Relaxed structures from a DFT study of a single Cu adatom on TiN(111), with a full layer of O in the places of the next N

They can include metastable forms and reference structures, such as a clean host or a free molecule. Learned potentials proposed many of the starting structures, and made any amorphous part.

A clean slab (N36O24Ti48), relaxed in r2SCAN+rVV10 with the first 48 atoms held:
108
Lattice="10.3475 0 0 -5.1737 8.9612 0 0 0 24.7" pbc="T T F"
O 1.725 0 2
O 6.898 0 2
O -0.862 1.494 2
O 4.311 1.494 2
O 1.725 2.987 2
O 6.898 2.987 2
O -0.862 4.481 2
O 4.311 4.481 2
O -3.449 5.974 2
O 1.725 5.974 2
O -0.862 7.468 2
O 4.311 7.468 2
Ti 3.449 0 2.95
Ti 8.623 0 2.95
Ti 0.862 1.494 2.95
Ti 6.036 1.494 2.95
Ti -1.725 2.987 2.95
Ti 3.449 2.987 2.95
Ti 0.862 4.481 2.95
Ti 6.036 4.481 2.95
Ti -1.725 5.974 2.95
Ti 3.449 5.974 2.95
Ti -4.311 7.468 2.95
Ti 0.862 7.468 2.95
N 0 0 4.17
N 5.174 0 4.17
N 2.587 1.494 4.17
N 7.761 1.494 4.17
N 0 2.987 4.17
N 5.174 2.987 4.17
N -2.587 4.481 4.17
N 2.587 4.481 4.17
N 0 5.974 4.17
N 5.174 5.974 4.17
N -2.587 7.468 4.17
N 2.587 7.468 4.17
Ti 1.725 0 5.389
Ti 6.898 0 5.389
Ti -0.862 1.494 5.389
Ti 4.311 1.494 5.389
Ti 1.725 2.987 5.389
Ti 6.898 2.987 5.389
Ti -0.862 4.481 5.389
Ti 4.311 4.481 5.389
Ti -3.449 5.974 5.389
Ti 1.725 5.974 5.389
Ti -0.862 7.468 5.389
Ti 4.311 7.468 5.389
N 3.449 0 6.606
N 8.623 0 6.606
N 0.862 1.494 6.606
N 6.036 1.494 6.606
N -1.725 2.987 6.606
N 3.449 2.987 6.606
N 0.862 4.481 6.606
N 6.036 4.481 6.606
N -1.725 5.974 6.606
N 3.449 5.974 6.606
N -4.311 7.468 6.606
N 0.862 7.468 6.606
Ti 0 0 7.812
Ti 5.174 0 7.812
Ti 2.587 1.494 7.812
Ti 7.761 1.494 7.812
Ti 0 2.987 7.812
Ti 5.174 2.987 7.812
Ti -2.587 4.481 7.812
Ti 2.587 4.481 7.812
Ti 0 5.974 7.812
Ti 5.174 5.974 7.812
Ti -2.587 7.468 7.812
Ti 2.587 7.468 7.812
N 1.725 0 9.057
N 6.898 0 9.057
N -0.862 1.494 9.057
N 4.311 1.494 9.057
N 1.725 2.987 9.057
N 6.898 2.987 9.057
N -0.862 4.481 9.057
N 4.311 4.481 9.057
N -3.449 5.974 9.057
N 1.725 5.974 9.057
N -0.862 7.468 9.057
N 4.311 7.468 9.057
Ti 3.449 0 10.298
Ti 8.623 0 10.298
Ti 0.862 1.494 10.298
Ti 6.036 1.494 10.298
Ti -1.725 2.987 10.298
Ti 3.449 2.987 10.298
Ti 0.862 4.481 10.298
Ti 6.036 4.481 10.298
Ti -1.725 5.974 10.298
Ti 3.449 5.974 10.298
Ti -4.311 7.468 10.298
Ti 0.862 7.468 10.298
O 0 0 11.224
O 5.174 0 11.224
O 2.587 1.494 11.224
O 7.761 1.494 11.224
O 0 2.987 11.224
O 5.174 2.987 11.224
O -2.587 4.481 11.224
O 2.587 4.481 11.224
O 0 5.974 11.224
O 5.174 5.974 11.224
O -2.587 7.468 11.224
O 2.587 7.468 11.224

A clean slab (N36O24Ti48), relaxed in rev-vdW-DF2 with the first 48 atoms held:
108
Lattice="10.3475 0 0 -5.1737 8.9612 0 0 0 24.7" pbc="T T F"
O 1.725 0 2
O 6.898 0 2
O -0.862 1.494 2
O 4.311 1.494 2
O 1.725 2.987 2
O 6.898 2.987 2
O -0.862 4.481 2
O 4.311 4.481 2
O -3.449 5.974 2
O 1.725 5.974 2
O -0.862 7.468 2
O 4.311 7.468 2
Ti 3.449 0 2.95
Ti 8.623 0 2.95
Ti 0.862 1.494 2.95
Ti 6.036 1.494 2.95
Ti -1.725 2.987 2.95
Ti 3.449 2.987 2.95
Ti 0.862 4.481 2.95
Ti 6.036 4.481 2.95
Ti -1.725 5.974 2.95
Ti 3.449 5.974 2.95
Ti -4.311 7.468 2.95
Ti 0.862 7.468 2.95
N 0 0 4.17
N 5.174 0 4.17
N 2.587 1.494 4.17
N 7.761 1.494 4.17
N 0 2.987 4.17
N 5.174 2.987 4.17
N -2.587 4.481 4.17
N 2.587 4.481 4.17
N 0 5.974 4.17
N 5.174 5.974 4.17
N -2.587 7.468 4.17
N 2.587 7.468 4.17
Ti 1.725 0 5.389
Ti 6.898 0 5.389
Ti -0.862 1.494 5.389
Ti 4.311 1.494 5.389
Ti 1.725 2.987 5.389
Ti 6.898 2.987 5.389
Ti -0.862 4.481 5.389
Ti 4.311 4.481 5.389
Ti -3.449 5.974 5.389
Ti 1.725 5.974 5.389
Ti -0.862 7.468 5.389
Ti 4.311 7.468 5.389
N 3.449 0 6.61
N 8.623 0 6.61
N 0.862 1.494 6.61
N 6.036 1.494 6.61
N -1.725 2.987 6.61
N 3.449 2.987 6.61
N 0.862 4.481 6.61
N 6.036 4.481 6.61
N -1.725 5.974 6.61
N 3.449 5.974 6.61
N -4.311 7.468 6.61
N 0.862 7.468 6.61
Ti 0 0 7.819
Ti 5.174 0 7.819
Ti 2.587 1.494 7.819
Ti 7.761 1.494 7.819
Ti 0 2.987 7.819
Ti 5.174 2.987 7.819
Ti -2.587 4.481 7.819
Ti 2.587 4.481 7.819
Ti 0 5.974 7.819
Ti 5.174 5.974 7.819
Ti -2.587 7.468 7.819
Ti 2.587 7.468 7.819
N 1.725 0 9.064
N 6.898 0 9.064
N -0.862 1.494 9.064
N 4.311 1.494 9.064
N 1.725 2.987 9.064
N 6.898 2.987 9.064
N -0.862 4.481 9.064
N 4.311 4.481 9.064
N -3.449 5.974 9.064
N 1.725 5.974 9.064
N -0.862 7.468 9.064
N 4.311 7.468 9.064
Ti 3.449 0 10.307
Ti 8.623 0 10.307
Ti 0.862 1.494 10.307
Ti 6.036 1.494 10.307
Ti -1.725 2.987 10.307
Ti 3.449 2.987 10.307
Ti 0.862 4.481 10.307
Ti 6.036 4.481 10.307
Ti -1.725 5.974 10.307
Ti 3.449 5.974 10.307
Ti -4.311 7.468 10.307
Ti 0.862 7.468 10.307
O 0 0 11.246
O 5.174 0 11.246
O 2.587 1.494 11.246
O 7.761 1.494 11.246
O 0 2.987 11.246
O 5.174 2.987 11.246
O -2.587 4.481 11.246
O 2.587 4.481 11.246
O 0 5.974 11.246
O 5.174 5.974 11.246
O -2.587 7.468 11.246
O 2.587 7.468 11.246

A clean slab (N36O24Ti48), relaxed in RPBE with the first 48 atoms held:
108
Lattice="10.3475 0 0 -5.1737 8.9612 0 0 0 24.7" pbc="T T F"
O 1.725 0 2
O 6.898 0 2
O -0.862 1.494 2
O 4.311 1.494 2
O 1.725 2.987 2
O 6.898 2.987 2
O -0.862 4.481 2
O 4.311 4.481 2
O -3.449 5.974 2
O 1.725 5.974 2
O -0.862 7.468 2
O 4.311 7.468 2
Ti 3.449 0 2.95
Ti 8.623 0 2.95
Ti 0.862 1.494 2.95
Ti 6.036 1.494 2.95
Ti -1.725 2.987 2.95
Ti 3.449 2.987 2.95
Ti 0.862 4.481 2.95
Ti 6.036 4.481 2.95
Ti -1.725 5.974 2.95
Ti 3.449 5.974 2.95
Ti -4.311 7.468 2.95
Ti 0.862 7.468 2.95
N 0 0 4.17
N 5.174 0 4.17
N 2.587 1.494 4.17
N 7.761 1.494 4.17
N 0 2.987 4.17
N 5.174 2.987 4.17
N -2.587 4.481 4.17
N 2.587 4.481 4.17
N 0 5.974 4.17
N 5.174 5.974 4.17
N -2.587 7.468 4.17
N 2.587 7.468 4.17
Ti 1.725 0 5.389
Ti 6.898 0 5.389
Ti -0.862 1.494 5.389
Ti 4.311 1.494 5.389
Ti 1.725 2.987 5.389
Ti 6.898 2.987 5.389
Ti -0.862 4.481 5.389
Ti 4.311 4.481 5.389
Ti -3.449 5.974 5.389
Ti 1.725 5.974 5.389
Ti -0.862 7.468 5.389
Ti 4.311 7.468 5.389
N 3.449 0 6.639
N 8.623 0 6.639
N 0.862 1.494 6.639
N 6.036 1.494 6.639
N -1.725 2.987 6.639
N 3.449 2.987 6.639
N 0.862 4.481 6.639
N 6.036 4.481 6.639
N -1.725 5.974 6.639
N 3.449 5.974 6.639
N -4.311 7.468 6.639
N 0.862 7.468 6.639
Ti 0 0 7.868
Ti 5.174 0 7.868
Ti 2.587 1.494 7.868
Ti 7.761 1.494 7.868
Ti 0 2.987 7.868
Ti 5.174 2.987 7.868
Ti -2.587 4.481 7.868
Ti 2.587 4.481 7.868
Ti 0 5.974 7.868
Ti 5.174 5.974 7.868
Ti -2.587 7.468 7.868
Ti 2.587 7.468 7.868
N 1.725 0 9.13
N 6.898 0 9.13
N -0.862 1.494 9.13
N 4.311 1.494 9.13
N 1.725 2.987 9.13
N 6.898 2.987 9.13
N -0.862 4.481 9.13
N 4.311 4.481 9.13
N -3.449 5.974 9.13
N 1.725 5.974 9.13
N -0.862 7.468 9.13
N 4.311 7.468 9.13
Ti 3.449 0 10.39
Ti 8.623 0 10.39
Ti 0.862 1.494 10.39
Ti 6.036 1.494 10.39
Ti -1.725 2.987 10.39
Ti 3.449 2.987 10.39
Ti 0.862 4.481 10.39
Ti 6.036 4.481 10.39
Ti -1.725 5.974 10.39
Ti 3.449 5.974 10.39
Ti -4.311 7.468 10.39
Ti 0.862 7.468 10.39
O 0 0 11.351
O 5.174 0 11.351
O 2.587 1.494 11.351
O 7.761 1.494 11.351
O 0 2.987 11.351
O 5.174 2.987 11.351
O -2.587 4.481 11.351
O 2.587 4.481 11.351
O 0 5.974 11.351
O 5.174 5.974 11.351
O -2.587 7.468 11.351
O 2.587 7.468 11.351
